Relaxed crystal structures

SnGeSeS (R3m), relaxed in HSE06+D3:
{"group": "R3m", "cell": {"a": 3.971, "c": 21.132}, "sites": [["Ge", "3a", 0, 0, 0], ["Sn", "3a", 0, 0, 0.5038], ["Se", "3a", 0, 0, 0.731], ["S", "3a", 0, 0, 0.2356]]}

SnGeTe2 (R3m), relaxed in HSE06+D3:
{"group": "R3m", "cell": {"a": 4.295, "c": 21.986}, "sites": [["Ge", "3a", 0, 0, 0], ["Sn", "3a", 0, 0, 0.4966], ["Te", "3a", 0, 0, 0.7325], ["Te", "3a", 0, 0, 0.2374]]}

SnSb2Se (R3m), relaxed in HSE06+D3:
{"group": "R3m", "cell": {"a": 4.171, "c": 22.031}, "sites": [["Sn", "3a", 0, 0, 0], ["Sb", "3a", 0, 0, 0.4982], ["Se", "3a", 0, 0, 0.7289], ["Sb", "3a", 0, 0, 0.2349]]}

NaBiTeSe (R3m), relaxed in HSE06+D3:
{"group": "R3m", "cell": {"a": 4.237, "c": 21.244}, "sites": [["Bi", "3a", 0, 0, 0], ["Na", "3a", 0, 0, 0.4859], ["Se", "3a", 0, 0, 0.744], ["Te", "3a", 0, 0, 0.2466]]}

AgBiTeSe (R3m), relaxed in HSE06+D3:
{"group": "R3m", "cell": {"a": 4.217, "c": 19.859}, "sites": [["Bi", "3a", 0, 0, 0], ["Ag", "3a", 0, 0, 0.4876], ["Se", "3a", 0, 0, 0.7497], ["Te", "3a", 0, 0, 0.2397]]}

LiSbTeSe (R3m), relaxed in r2SCAN:
{"group": "R3m", "cell": {"a": 4.183, "c": 20.706}, "sites": [["Sb", "3a", 0, 0, 0], ["Li", "3a", 0, 0, 0.4751], ["Se", "3a", 0, 0, 0.7497], ["Te", "3a", 0, 0, 0.2463]]}

PbCdTeSe (R3m), relaxed in HSE06+D3:
{"group": "R3m", "cell": {"a": 4.247, "c": 20.733}, "sites": [["Pb", "3a", 0, 0, 0], ["Cd", "3a", 0, 0, 0.4889], ["Se", "3a", 0, 0, 0.7536], ["Te", "3a", 0, 0, 0.2384]]}

TlBiTeSe (R3m), relaxed in HSE06+D3:
{"group": "R3m", "cell": {"a": 4.315, "c": 22.736}, "sites": [["Bi", "3a", 0, 0, 0], ["Tl", "3a", 0, 0, 0.4877], ["Se", "3a", 0, 0, 0.7373], ["Te", "3a", 0, 0, 0.2546]]}

TlSbTeSe (R3m), relaxed in r2SCAN:
{"group": "R3m", "cell": {"a": 4.321, "c": 23.525}, "sites": [["Sb", "3a", 0, 0, 0], ["Tl", "3a", 0, 0, 0.4838], ["Se", "3a", 0, 0, 0.7352], ["Te", "3a", 0, 0, 0.2597]]}

TlBiTe2 (R3m), relaxed in r2SCAN:
{"group": "R3m", "cell": {"a": 4.493, "c": 24.861}, "sites": [["Bi", "3a", 0, 0, 0], ["Tl", "3a", 0, 0, 0.171], ["Te", "3a", 0, 0, 0.4046], ["Te", "3a", 0, 0, 0.5926]]}

BiInTe2 (R3m), relaxed in r2SCAN:
{"group": "R3m", "cell": {"a": 4.457, "c": 24.855}, "sites": [["Bi", "3a", 0, 0, 0], ["In", "3a", 0, 0, 0.1767], ["Te", "3a", 0, 0, 0.4032], ["Te", "3a", 0, 0, 0.5877]]}

TlBiTe2 (R3m), relaxed in HSE06+D3:
{"group": "R3m", "cell": {"a": 4.363, "c": 24.277}, "sites": [["Bi", "3a", 0, 0, 0], ["Tl", "3a", 0, 0, 0.1688], ["Te", "3a", 0, 0, 0.4074], ["Te", "3a", 0, 0, 0.5919]]}
